Relaxed structures from a DFT study of interstitial Al at the Si core of the basal 90° Shockley partial in SiC (P63mc)

They can include metastable forms and reference structures, such as a clean host or a free molecule. Learned potentials proposed many of the starting structures, and made any amorphous part.

The defect in the dipole's cell (AlC448Si448, net moment 1 μB), relaxed in r2SCAN:
897
Lattice="19.5527 -20.1928 -1.5565 17.7566 20.1928 1.5522 0 0 12.3107" pbc="T T T"
Si 8.975 -2.386 -0.185
C 8.89 -5.505 -0.064
C 17.594 -17.966 -0.008
Si 19.382 -17.34 -0.004
C 19.462 -15.447 -0.008
Si 15.947 -14.794 -0.008
Si 21.249 -14.822 -0.01
C 15.974 -12.904 -0.011
C 21.287 -12.919 -0.012
Si 14.21 -12.274 -0.011
Si 19.516 -12.287 -0.011
Si 24.855 -12.307 -0.02
C 14.206 -10.402 -0.013
C 19.522 -10.395 -0.011
C 24.867 -10.395 -0.015
Si 12.431 -9.79 -0.016
Si 17.744 -9.765 -0.011
Si 23.085 -9.753 -0.012
Si 28.434 -9.758 -0.018
C 12.411 -7.917 -0.02
C 17.72 -7.873 -0.01
C 23.078 -7.842 -0.01
C 28.445 -7.827 -0.013
Si 8.884 -7.353 -0.037
Si 14.171 -7.283 -0.013
Si 19.489 -7.241 -0.009
Si 24.861 -7.195 -0.009
Si 30.239 -7.207 -0.018
C 14.128 -5.406 -0.009
C 19.432 -5.351 -0.007
C 24.833 -5.282 -0.004
C 30.271 -5.289 -0.02
Si 10.645 -4.887 -0.02
Si 5.412 -4.813 -0.021
Si 15.872 -4.748 -0.006
Si 21.196 -4.707 -0.007
Si 32.1 -4.703 -0.009
Si 26.623 -4.609 0.017
C 10.652 -3.056 -0.009
C 5.495 -2.927 -0.018
C 15.769 -2.857 0.002
C 21.072 -2.813 -0.005
C 32.199 -2.808 -0.008
Si 13.985 -2.254 0.004
Si 3.796 -2.238 0.012
Si 19.252 -2.197 -0.001
Si 24.631 -2.115 0.01
Si 30.424 -2.132 0.001
C 13.777 -0.366 0.029
C 19.023 -0.313 0.009
C 30.831 -0.269 0.043
C 36.028 -0.305 0.001
C 26.573 -2.662 0.064
C 4.062 -0.345 0.073
Si 5.936 0.244 0.124
Si 11.986 0.229 0.071
Si 27.086 0.445 0.498
Si 9.404 0.205 1.202
C 8.074 -3.028 1.363
Si 25.003 0.527 1.434
C 8.966 2.096 1.414
C 20.243 -17.98 1.537
C 22.125 -15.464 1.531
C 16.813 -15.432 1.529
Si 18.591 -14.809 1.529
Si 23.923 -14.849 1.523
C 13.328 -12.882 1.527
C 18.627 -12.912 1.528
C 23.956 -12.937 1.521
Si 16.861 -12.281 1.527
Si 22.181 -12.293 1.526
C 11.55 -10.41 1.524
C 16.861 -10.398 1.527
C 22.192 -10.392 1.527
C 27.541 -10.406 1.521
Si 9.774 -9.806 1.521
Si 15.086 -9.776 1.526
Si 20.41 -9.761 1.528
Si 25.762 -9.752 1.524
C 9.765 -7.943 1.509
C 15.062 -7.894 1.525
C 20.391 -7.861 1.529
C 25.764 -7.83 1.528
Si 11.53 -7.325 1.524
Si 16.823 -7.256 1.529
Si 22.167 -7.224 1.53
Si 27.551 -7.185 1.53
C 6.259 -5.457 1.515
C 11.508 -5.465 1.528
C 16.769 -5.372 1.532
C 22.117 -5.33 1.532
C 27.56 -5.263 1.537
Si 8.031 -4.877 1.457
Si 13.241 -4.787 1.529
Si 18.523 -4.726 1.533
Si 23.891 -4.675 1.533
Si 29.394 -4.662 1.535
C 2.897 -2.872 1.543
C 13.165 -2.897 1.542
C 18.403 -2.834 1.539
C 23.769 -2.78 1.535
C 29.471 -2.767 1.541
Si 6.376 -2.358 1.526
Si 11.394 -2.31 1.526
Si 16.602 -2.217 1.544
Si 21.926 -2.175 1.536
Si 33.146 -2.18 1.54
C 21.667 -0.293 1.538
C 33.429 -0.291 1.545
Si 19.87 0.327 1.545
Si 35.204 0.334 1.546
Si 29.976 0.385 1.544
C 19.709 2.221 1.544
C 24.895 2.383 1.538
Si 5.186 2.798 1.545
Si 10.749 2.759 1.516
Si 16.144 2.822 1.548
Si 21.45 2.866 1.543
Si 31.879 2.895 1.547
C 5.252 4.699 1.536
C 10.686 4.661 1.531
C 16.062 4.713 1.543
C 21.388 4.75 1.544
C 31.927 4.78 1.545
Si 7.058 5.31 1.509
Si 12.467 5.317 1.539
Si 17.832 5.356 1.543
Si 23.137 5.405 1.548
C 7.079 7.232 1.526
C 12.443 7.228 1.54
C 17.796 7.251 1.542
C 23.115 7.283 1.542
C 28.425 7.324 1.541
Si 10.654 7.856 1.537
Si 16.011 7.87 1.543
Si 21.338 7.887 1.542
Si 26.65 7.92 1.543
C 10.659 9.774 1.541
C 16.008 9.764 1.544
C 21.329 9.764 1.541
C 26.644 9.778 1.535
Si 14.231 10.401 1.544
Si 19.558 10.395 1.543
Si 24.867 10.384 1.537
C 14.256 12.306 1.547
C 19.574 12.286 1.544
C 24.867 12.25 1.533
Si 16.045 12.926 1.547
Si 21.349 12.898 1.542
C 21.393 14.779 1.543
Si 27.672 -2.11 1.597
C 11.151 -0.421 1.592
C 1.356 -0.317 1.555
C 16.376 -0.331 1.564
Si 3.16 0.304 1.57
Si 14.559 0.285 1.586
C 3.359 2.195 1.553
C 14.373 2.178 1.551
C 30.097 2.285 1.564
Si 26.646 2.978 1.6
C 26.666 4.831 1.552
Si 28.423 5.464 1.551
C 16.104 14.82 1.55
Si 17.9 15.447 1.55
C 18.017 17.343 1.557
Si 16.271 17.992 1.556
C 28.203 -0.258 1.736
C 6.748 -0.522 1.759
C 8.279 -0.527 2.473
Si 8.809 -2.357 2.906
Si 8.883 -7.34 3.044
C 8.879 -5.48 3.019
Si 10.618 -4.832 3.049
Si 24.671 -2.122 3.046
C 24.367 -0.241 3.02
C 30.841 -0.248 3.045
Si 7.942 2.721 2.973
C 7.955 4.644 3.026
C 17.585 -17.965 3.071
Si 19.375 -17.34 3.072
C 19.458 -15.447 3.069
Si 15.955 -14.782 3.067
Si 21.246 -14.821 3.068
C 15.98 -12.897 3.067
C 21.285 -12.919 3.065
Si 14.213 -12.276 3.067
Si 19.514 -12.287 3.067
Si 24.857 -12.31 3.058
C 14.208 -10.404 3.065
C 19.521 -10.395 3.067
C 24.868 -10.397 3.063
Si 12.434 -9.794 3.062
Si 17.743 -9.767 3.067
Si 23.085 -9.755 3.066
Si 28.434 -9.759 3.062
C 12.418 -7.927 3.058
C 17.719 -7.874 3.068
C 23.077 -7.845 3.068
C 28.445 -7.829 3.07
Si 14.173 -7.284 3.063
Si 19.488 -7.242 3.069
Si 24.859 -7.199 3.067
Si 30.239 -7.208 3.075
C 14.131 -5.407 3.064
C 19.432 -5.353 3.071
C 24.831 -5.29 3.067
C 30.27 -5.292 3.085
Si 5.413 -4.818 3.065
Si 15.871 -4.747 3.071
Si 21.196 -4.708 3.071
Si 32.097 -4.701 3.076
Si 26.621 -4.625 3.067
C 5.501 -2.941 3.073
C 10.575 -2.937 3.056
C 15.764 -2.854 3.079
C 21.073 -2.816 3.074
C 32.197 -2.805 3.083
C 26.569 -2.695 3.058
Si 3.791 -2.248 3.082
Si 13.974 -2.248 3.086
Si 19.255 -2.2 3.077
Si 30.428 -2.113 3.081
C 13.689 -0.366 3.141
C 3.979 -0.35 3.113
C 19.033 -0.316 3.08
C 36.034 -0.304 3.093
Si 5.77 0.241 3.147
Si 0.525 0.321 3.103
Si 17.234 0.311 3.089
Si 22.523 0.356 3.061
Si 32.589 0.358 3.069
C 6.071 2.132 3.068
C 11.657 2.121 3.087
C 17.06 2.205 3.084
C 22.343 2.246 3.081
C 32.723 2.255 3.081
C 27.53 2.368 3.121
Si 2.495 2.832 3.095
Si 13.446 2.783 3.09
Si 18.814 2.843 3.082
Si 24.06 2.93 3.101
Si 34.499 2.872 3.081
Si 29.281 2.993 3.096
C 13.373 4.682 3.081
C 18.735 4.73 3.081
C 24.026 4.8 3.093
C 29.302 4.848 3.078
Si 9.758 5.281 3.065
Si 15.152 5.336 3.082
Si 20.494 5.373 3.082
Si 25.778 5.44 3.094
Si 31.076 5.437 3.083
C 9.758 7.21 3.075
C 15.12 7.239 3.082
C 20.46 7.262 3.081
C 25.77 7.307 3.08
Si 7.979 7.865 3.069
Si 13.332 7.861 3.081
Si 18.68 7.878 3.081
Si 23.992 7.902 3.08
Si 29.313 7.921 3.081
C 13.333 9.767 3.083
C 18.673 9.764 3.081
C 23.984 9.768 3.077
Si 11.554 10.419 3.081
Si 16.899 10.398 3.083
Si 22.211 10.39 3.079
C 11.573 12.342 3.084
C 16.922 12.295 3.085
C 22.219 12.269 3.079
Si 13.372 12.946 3.086
Si 18.703 12.916 3.084
Si 23.992 12.868 3.072
C 13.423 14.844 3.09
C 18.76 14.806 3.088
Si 20.544 15.427 3.085
Si 15.234 15.461 3.09
C 15.351 17.357 3.095
Si 18.921 17.979 3.097
Si 11.814 0.22 3.188
Si 27.905 0.553 3.423
Si 8.34 0.214 4.294
C 8.06 -3.007 4.496
Si 29.978 0.532 4.499
C 8.795 2.083 4.503
C 20.237 -17.978 4.611
C 22.123 -15.463 4.605
C 16.809 -15.435 4.608
Si 18.589 -14.809 4.608
Si 23.922 -14.848 4.598
C 13.327 -12.888 4.606
C 18.626 -12.913 4.607
C 23.956 -12.936 4.597
Si 16.86 -12.281 4.607
Si 22.181 -12.294 4.603
C 11.551 -10.411 4.601
C 16.861 -10.398 4.606
C 22.192 -10.393 4.604
C 27.54 -10.407 4.599
Si 9.774 -9.808 4.594
Si 15.086 -9.775 4.604
Si 20.41 -9.761 4.606
Si 25.762 -9.752 4.602
C 9.766 -7.946 4.582
C 15.061 -7.892 4.604
C 20.392 -7.86 4.607
C 25.762 -7.829 4.606
Si 11.528 -7.323 4.588
Si 16.823 -7.257 4.606
Si 22.169 -7.223 4.607
Si 27.547 -7.179 4.609
C 6.26 -5.463 4.597
C 11.507 -5.459 4.582
C 16.768 -5.372 4.609
C 22.123 -5.326 4.608
C 27.538 -5.247 4.616
Si 8.023 -4.868 4.556
Si 13.247 -4.798 4.604
Si 18.522 -4.727 4.61
Si 23.901 -4.67 4.606
Si 29.344 -4.606 4.609
C 2.9 -2.867 4.623
C 13.179 -2.919 4.614
C 18.402 -2.836 4.614
C 23.804 -2.769 4.6
C 29.346 -2.63 4.608
Si 11.413 -2.364 4.626
Si 6.38 -2.299 4.609
Si 16.604 -2.218 4.618
Si 21.944 -2.173 4.608
Si 33.142 -2.175 4.615
Si 27.381 -2.07 4.645
C 1.375 -0.318 4.649
C 16.39 -0.332 4.624
C 21.684 -0.293 4.595
C 33.383 -0.284 4.62
Si 14.585 0.287 4.641
Si 19.879 0.327 4.61
Si 35.178 0.337 4.626
Si 25.099 0.384 4.617
C 3.374 2.19 4.638
C 14.389 2.181 4.623
C 19.711 2.22 4.619
C 24.954 2.284 4.625
C 30.15 2.387 4.617
Si 10.68 2.686 4.599
Si 5.206 2.784 4.63
Si 16.151 2.825 4.621
Si 21.454 2.862 4.621
Si 31.9 2.935 4.62
Si 26.664 2.986 4.645
C 10.653 4.621 4.61
C 5.259 4.689 4.616
C 16.066 4.715 4.619
C 21.389 4.749 4.619
C 26.662 4.841 4.631
C 31.945 4.808 4.619
Si 7.065 5.296 4.588
Si 12.449 5.297 4.616
Si 17.834 5.357 4.619
Si 23.137 5.414 4.623
Si 28.428 5.45 4.627
C 7.082 7.224 4.604
C 12.435 7.217 4.618
C 17.797 7.252 4.619
C 23.113 7.289 4.619
C 28.428 7.317 4.619
Si 10.652 7.856 4.614
Si 16.012 7.87 4.62
Si 21.337 7.889 4.619
Si 26.652 7.914 4.618
C 10.659 9.774 4.618
C 16.008 9.764 4.621
C 21.328 9.766 4.618
C 26.644 9.773 4.611
Si 14.231 10.403 4.621
Si 19.557 10.396 4.62
Si 24.869 10.384 4.614
C 14.256 12.308 4.625
C 19.574 12.285 4.622
C 24.868 12.254 4.61
Si 16.045 12.928 4.625
Si 21.348 12.897 4.62
C 16.104 14.821 4.629
C 21.393 14.778 4.622
Si 17.9 15.449 4.628
C 18.018 17.346 4.636
Si 16.271 17.993 4.637
C 6.596 -0.402 4.689
C 26.872 -0.246 4.699
Si 3.19 0.299 4.671
C 11.02 -0.534 4.837
C 9.481 -0.555 5.514
Si 8.974 -2.386 5.971
C 17.584 -17.966 6.147
C 19.459 -15.449 6.147
Si 15.944 -14.796 6.147
Si 21.247 -14.823 6.145
C 15.973 -12.905 6.145
C 21.286 -12.92 6.143
Si 14.21 -12.275 6.143
Si 19.515 -12.288 6.144
Si 24.855 -12.308 6.136
C 14.205 -10.403 6.143
C 19.522 -10.396 6.144
C 24.867 -10.396 6.141
Si 12.431 -9.79 6.139
Si 17.744 -9.765 6.144
Si 23.085 -9.755 6.143
Si 28.434 -9.759 6.139
C 12.411 -7.917 6.135
C 17.72 -7.873 6.145
C 23.076 -7.845 6.146
C 28.444 -7.829 6.145
Si 8.884 -7.353 6.118
Si 14.171 -7.283 6.143
Si 19.489 -7.241 6.146
Si 24.858 -7.198 6.145
Si 30.237 -7.205 6.138
C 8.891 -5.505 6.092
C 14.128 -5.406 6.147
C 19.432 -5.352 6.148
C 24.828 -5.289 6.15
C 30.265 -5.288 6.136
Si 10.645 -4.887 6.136
Si 5.412 -4.813 6.134
Si 15.872 -4.749 6.149
Si 21.197 -4.707 6.147
Si 32.088 -4.691 6.145
C 10.652 -3.056 6.147
C 5.496 -2.927 6.137
C 21.074 -2.814 6.144
C 32.174 -2.787 6.143
Si 19.255 -2.198 6.15
Si 30.388 -2.103 6.131
C 24.246 -0.268 6.146
C 30.678 -0.215 6.103
Si 32.516 0.367 6.134
C 11.684 2.122 6.142
Si 7.953 2.724 6.091
C 7.958 4.647 6.126
Si 9.758 5.284 6.145
Si 7.979 7.865 6.146
Si 19.376 -17.342 6.151
Si 26.617 -4.622 6.172
C 15.768 -2.858 6.157
C 26.559 -2.696 6.214
Si 13.985 -2.254 6.159
Si 3.797 -2.238 6.168
Si 24.633 -2.115 6.17
C 13.777 -0.366 6.183
C 4.064 -0.345 6.23
C 19.03 -0.314 6.15
C 36.025 -0.305 6.159
Si 11.986 0.229 6.226
Si 0.511 0.323 6.173
Si 17.224 0.31 6.165
Si 22.491 0.343 6.15
C 6.102 2.142 6.185
C 17.056 2.204 6.162
C 22.339 2.242 6.155
C 32.708 2.254 6.157
C 27.526 2.389 6.187
Si 2.49 2.835 6.17
Si 13.459 2.795 6.153
Si 18.812 2.841 6.158
Si 24.061 2.922 6.152
Si 34.489 2.866 6.161
Si 29.279 2.963 6.155
C 13.378 4.689 6.156
C 18.733 4.729 6.158
C 24.026 4.798 6.153
C 29.3 4.83 6.164
Si 15.155 5.339 6.156
Si 20.493 5.372 6.157
Si 25.778 5.447 6.162
Si 31.07 5.427 6.159
C 9.759 7.212 6.152
C 15.122 7.24 6.158
C 20.46 7.261 6.157
C 25.768 7.312 6.159
Si 13.333 7.86 6.156
Si 18.68 7.878 6.158
Si 23.991 7.904 6.157
Si 29.314 7.92 6.156
C 13.334 9.765 6.158
C 18.672 9.764 6.159
C 23.983 9.77 6.154
Si 11.556 10.414 6.159
Si 16.899 10.398 6.16
Si 22.211 10.39 6.157
C 11.578 12.331 6.163
C 16.922 12.296 6.163
C 22.219 12.269 6.157
Si 13.373 12.946 6.165
Si 18.703 12.917 6.162
Si 23.992 12.865 6.151
C 13.425 14.845 6.169
C 18.76 14.807 6.166
Si 20.545 15.429 6.164
Si 15.233 15.464 6.168
C 15.348 17.362 6.173
Si 18.924 17.979 6.179
Si 5.937 0.244 6.28
Si 27.185 0.558 6.354
Si 9.404 0.205 7.358
C 8.074 -3.028 7.519
Si 8.031 -4.877 7.612
C 8.966 2.096 7.569
C 20.239 -17.98 7.691
C 22.124 -15.465 7.686
C 16.81 -15.434 7.685
Si 18.589 -14.81 7.684
Si 23.923 -14.849 7.678
C 13.326 -12.886 7.683
C 18.626 -12.913 7.683
C 23.956 -12.937 7.677
Si 16.86 -12.282 7.682
Si 22.181 -12.294 7.681
C 11.55 -10.41 7.68
C 16.861 -10.398 7.682
C 22.192 -10.393 7.683
C 27.541 -10.406 7.677
Si 9.773 -9.807 7.675
Si 15.086 -9.776 7.681
Si 20.409 -9.761 7.684
Si 25.761 -9.752 7.68
C 9.765 -7.943 7.665
C 15.062 -7.894 7.681
C 20.39 -7.862 7.685
C 25.763 -7.829 7.684
Si 11.53 -7.325 7.68
Si 16.824 -7.256 7.684
Si 22.166 -7.225 7.685
Si 27.549 -7.183 7.688
C 6.259 -5.457 7.671
C 11.509 -5.465 7.684
C 16.77 -5.372 7.687
C 22.114 -5.333 7.686
C 27.556 -5.261 7.696
Si 13.241 -4.787 7.685
Si 18.523 -4.726 7.688
Si 23.887 -4.678 7.686
Si 29.386 -4.656 7.687
C 2.896 -2.872 7.698
C 13.165 -2.897 7.697
C 18.405 -2.833 7.691
C 23.759 -2.791 7.685
C 29.456 -2.759 7.687
Si 6.376 -2.358 7.682
Si 11.395 -2.31 7.681
Si 16.603 -2.216 7.697
Si 21.924 -2.172 7.686
Si 33.129 -2.177 7.687
Si 27.651 -2.104 7.701
C 11.152 -0.421 7.748
C 1.356 -0.317 7.71
C 16.378 -0.331 7.714
C 21.643 -0.295 7.678
C 28.179 -0.253 7.706
C 33.376 -0.284 7.667
Si 3.16 0.303 7.726
Si 14.56 0.285 7.739
Si 19.862 0.327 7.69
Si 35.175 0.335 7.687
Si 29.919 0.4 7.689
Si 25.112 0.507 7.661
C 3.359 2.195 7.708
C 14.373 2.178 7.705
C 19.706 2.221 7.695
C 30.087 2.288 7.697
C 24.91 2.378 7.705
Si 5.185 2.798 7.7
Si 10.749 2.758 7.671
Si 16.144 2.822 7.701
Si 21.45 2.862 7.691
Si 31.868 2.894 7.693
Si 26.641 3.013 7.708
C 5.251 4.699 7.692
C 10.686 4.661 7.686
C 16.062 4.713 7.697
C 21.387 4.749 7.696
C 31.924 4.779 7.699
C 26.665 4.857 7.714
Si 7.058 5.31 7.664
Si 12.466 5.317 7.695
Si 17.832 5.355 7.696
Si 23.136 5.405 7.695
Si 28.429 5.462 7.692
C 7.079 7.232 7.682
C 12.443 7.227 7.696
C 17.796 7.251 7.697
C 23.115 7.283 7.695
C 28.428 7.323 7.696
Si 10.654 7.856 7.693
Si 16.011 7.87 7.698
Si 21.338 7.887 7.696
Si 26.651 7.919 7.695
C 10.659 9.774 7.697
C 16.007 9.764 7.699
C 21.329 9.765 7.696
C 26.644 9.777 7.689
Si 14.23 10.401 7.699
Si 19.558 10.395 7.698
Si 24.867 10.384 7.692
C 14.255 12.307 7.702
C 19.575 12.286 7.7
C 24.867 12.25 7.689
Si 16.044 12.928 7.702
Si 21.349 12.898 7.697
C 16.103 14.822 7.706
C 21.394 14.779 7.699
Si 17.899 15.448 7.706
C 18.015 17.344 7.713
Si 16.267 17.993 7.712
C 6.749 -0.522 7.915
C 8.279 -0.527 8.629
Si 27.047 0.471 8.951
Si 8.81 -2.357 9.061
Si 7.942 2.721 9.128
C 17.583 -17.965 9.224
Si 19.375 -17.34 9.226
C 19.458 -15.447 9.224
Si 15.957 -14.782 9.224
Si 21.246 -14.821 9.223
C 15.98 -12.898 9.223
C 21.285 -12.919 9.22
Si 14.212 -12.277 9.223
Si 19.514 -12.287 9.222
Si 24.857 -12.309 9.213
C 14.207 -10.405 9.221
C 19.521 -10.396 9.222
C 24.868 -10.396 9.219
Si 12.433 -9.795 9.218
Si 17.743 -9.766 9.222
Si 23.086 -9.754 9.221
Si 28.434 -9.757 9.218
C 12.418 -7.927 9.214
C 17.719 -7.874 9.223
C 23.078 -7.842 9.223
C 28.444 -7.827 9.226
Si 8.883 -7.34 9.199
Si 14.173 -7.284 9.218
Si 19.488 -7.241 9.224
Si 24.86 -7.194 9.223
Si 30.238 -7.205 9.23
C 8.879 -5.48 9.175
C 14.131 -5.407 9.22
C 19.431 -5.352 9.227
C 24.831 -5.282 9.224
C 30.268 -5.286 9.24
Si 5.413 -4.818 9.22
Si 10.618 -4.831 9.204
Si 15.872 -4.746 9.226
Si 21.195 -4.707 9.226
Si 32.096 -4.702 9.23
Si 26.619 -4.604 9.223
C 5.501 -2.941 9.228
C 10.575 -2.937 9.212
C 15.765 -2.853 9.234
C 21.07 -2.815 9.228
C 32.191 -2.807 9.237
C 26.565 -2.654 9.211
Si 3.791 -2.248 9.237
Si 13.976 -2.247 9.241
Si 19.253 -2.197 9.231
Si 24.621 -2.112 9.203
Si 30.416 -2.127 9.225
C 19.022 -0.314 9.229
C 24.212 -0.272 9.186
C 30.817 -0.264 9.176
C 36.018 -0.304 9.235
Si 17.229 0.311 9.242
Si 22.459 0.34 9.218
Si 32.577 0.357 9.211
C 6.071 2.132 9.224
C 11.657 2.121 9.242
C 17.056 2.205 9.237
C 22.322 2.242 9.234
C 32.707 2.253 9.236
Si 2.493 2.831 9.25
Si 13.447 2.783 9.245
Si 18.81 2.843 9.233
Si 24.035 2.93 9.231
Si 34.491 2.871 9.236
Si 29.304 2.991 9.209
C 7.955 4.644 9.182
C 13.373 4.682 9.236
C 18.733 4.731 9.235
C 24.018 4.803 9.246
C 29.297 4.837 9.237
Si 9.758 5.281 9.22
Si 15.153 5.336 9.237
Si 20.493 5.374 9.234
Si 31.078 5.433 9.237
Si 25.764 5.457 9.237
C 9.758 7.21 9.23
C 15.12 7.239 9.237
C 20.46 7.262 9.235
C 25.765 7.317 9.236
Si 7.979 7.865 9.224
Si 13.332 7.861 9.237
Si 18.68 7.878 9.235
Si 23.988 7.907 9.234
Si 29.313 7.921 9.234
C 13.332 9.767 9.238
C 18.672 9.764 9.236
C 23.982 9.771 9.232
Si 11.554 10.42 9.236
Si 16.899 10.398 9.237
Si 22.21 10.391 9.234
C 11.572 12.344 9.24
C 16.922 12.296 9.24
C 22.218 12.27 9.235
Si 13.371 12.949 9.239
Si 18.703 12.917 9.239
Si 23.992 12.868 9.228
C 13.419 14.849 9.241
C 18.759 14.806 9.243
Si 20.544 15.427 9.24
Si 15.23 15.465 9.244
C 15.339 17.363 9.248
C 13.691 -0.366 9.296
C 3.979 -0.35 9.268
Si 5.77 0.241 9.302
Si 11.815 0.22 9.343
Si 0.517 0.321 9.252
C 27.515 2.352 9.292
Si 18.921 17.979 9.252
Si 8.34 0.214 10.449
C 9.766 -7.946 10.737
Si 11.529 -7.322 10.743
C 11.507 -5.459 10.737
Si 8.022 -4.868 10.711
C 8.06 -3.007 10.651
Si 25.022 0.386 10.724
C 8.795 2.083 10.659
Si 7.065 5.297 10.743
C 20.238 -17.977 10.765
C 22.124 -15.462 10.76
C 16.812 -15.434 10.764
Si 18.591 -14.808 10.764
Si 23.922 -14.847 10.753
C 13.325 -12.889 10.762
C 18.627 -12.912 10.762
C 23.956 -12.936 10.752
Si 16.861 -12.28 10.762
Si 22.181 -12.293 10.758
C 11.55 -10.412 10.756
C 16.861 -10.397 10.762
C 22.192 -10.392 10.76
C 27.54 -10.407 10.754
Si 9.774 -9.808 10.75
Si 15.086 -9.774 10.759
Si 20.41 -9.76 10.761
Si 25.762 -9.75 10.757
C 15.062 -7.891 10.759
C 20.392 -7.86 10.762
C 25.764 -7.825 10.762
Si 16.823 -7.256 10.762
Si 22.169 -7.222 10.763
Si 27.547 -7.173 10.763
C 6.26 -5.463 10.752
C 16.769 -5.371 10.765
C 22.121 -5.326 10.765
C 27.54 -5.232 10.771
Si 13.247 -4.798 10.759
Si 18.523 -4.726 10.766
Si 23.898 -4.67 10.766
Si 29.348 -4.601 10.767
C 2.899 -2.866 10.778
C 13.18 -2.918 10.769
C 18.403 -2.833 10.771
C 23.79 -2.775 10.767
C 29.359 -2.615 10.773
Si 11.414 -2.364 10.782
Si 6.38 -2.299 10.764
Si 16.604 -2.216 10.774
Si 21.928 -2.17 10.765
Si 33.145 -2.183 10.768
Si 27.401 -2.036 10.798
C 6.596 -0.402 10.844
C 1.371 -0.318 10.8
C 16.391 -0.331 10.781
C 21.625 -0.295 10.76
C 33.384 -0.287 10.768
Si 3.188 0.299 10.824
Si 14.585 0.287 10.797
Si 19.849 0.326 10.771
Si 35.18 0.336 10.776
Si 30.202 0.406 10.77
Al 28.205 1.233 10.845
C 3.373 2.189 10.792
C 14.389 2.181 10.779
C 19.698 2.221 10.774
C 24.904 2.29 10.774
C 30.136 2.366 10.785
Si 10.68 2.686 10.755
Si 5.205 2.784 10.784
Si 16.151 2.825 10.777
Si 21.439 2.866 10.769
Si 31.9 2.932 10.783
Si 26.554 3.053 10.781
C 10.653 4.621 10.766
C 5.259 4.689 10.771
C 16.066 4.715 10.775
C 21.383 4.752 10.774
C 31.945 4.805 10.778
C 26.651 4.865 10.788
Si 12.45 5.297 10.772
Si 17.834 5.357 10.775
Si 23.129 5.419 10.774
Si 28.427 5.451 10.781
C 7.082 7.225 10.759
C 12.435 7.217 10.773
C 17.797 7.252 10.775
C 23.111 7.292 10.774
C 28.426 7.314 10.773
Si 10.652 7.856 10.77
Si 16.012 7.87 10.775
Si 21.335 7.891 10.774
Si 26.649 7.916 10.774
C 10.658 9.774 10.773
C 16.008 9.764 10.776
C 21.327 9.767 10.774
C 26.644 9.774 10.767
Si 14.231 10.403 10.775
Si 19.556 10.396 10.776
Si 24.868 10.385 10.769
C 14.255 12.309 10.777
C 19.573 12.285 10.777
C 24.868 12.254 10.766
Si 16.045 12.928 10.779
Si 21.348 12.898 10.775
C 16.103 14.822 10.781
C 21.393 14.778 10.777
Si 17.899 15.45 10.782
C 18.014 17.347 10.789
Si 16.266 17.993 10.788
C 26.849 -0.193 10.882
C 11.021 -0.534 10.992
C 9.481 -0.555 11.669
Si 7.953 2.724 12.246
C 24.202 -0.255 12.266
Si 0.513 0.323 12.326
Si 17.22 0.311 12.328
Si 22.447 0.35 12.287
Si 32.597 0.355 12.332
C 6.102 2.142 12.34
C 11.684 2.122 12.298
C 17.054 2.204 12.32
C 22.319 2.247 12.308
C 32.715 2.249 12.319
C 27.509 2.333 12.335
Si 2.491 2.835 12.324
Si 13.459 2.795 12.309
Si 18.81 2.842 12.316
Si 24.029 2.938 12.309
Si 34.496 2.867 12.319
C 7.958 4.647 12.281
C 13.378 4.689 12.311
C 18.733 4.73 12.315
C 24.019 4.805 12.308
C 29.293 4.839 12.323
Si 9.758 5.285 12.3
Si 15.156 5.339 12.312
Si 20.492 5.373 12.314
Si 31.077 5.429 12.317
Si 25.77 5.454 12.334
C 9.759 7.213 12.307
C 15.122 7.24 12.313
C 20.46 7.262 12.314
C 25.767 7.314 12.317
Si 7.979 7.866 12.301
Si 13.333 7.86 12.311
Si 18.68 7.878 12.314
Si 23.988 7.906 12.314
Si 29.312 7.92 12.313
C 13.334 9.765 12.313
C 18.672 9.764 12.315
C 23.983 9.771 12.31
Si 11.556 10.415 12.313
Si 16.899 10.398 12.315
Si 22.21 10.39 12.312
C 11.578 12.332 12.317
C 16.922 12.296 12.317
C 22.218 12.269 12.312
Si 13.375 12.944 12.318
Si 18.703 12.917 12.317
Si 23.992 12.865 12.307
C 13.428 14.84 12.321
C 18.759 14.807 12.32
Si 20.544 15.429 12.319
Si 15.235 15.461 12.322
C 15.35 17.359 12.327
Si 18.923 17.979 12.332
Si 29.32 3.002 12.374
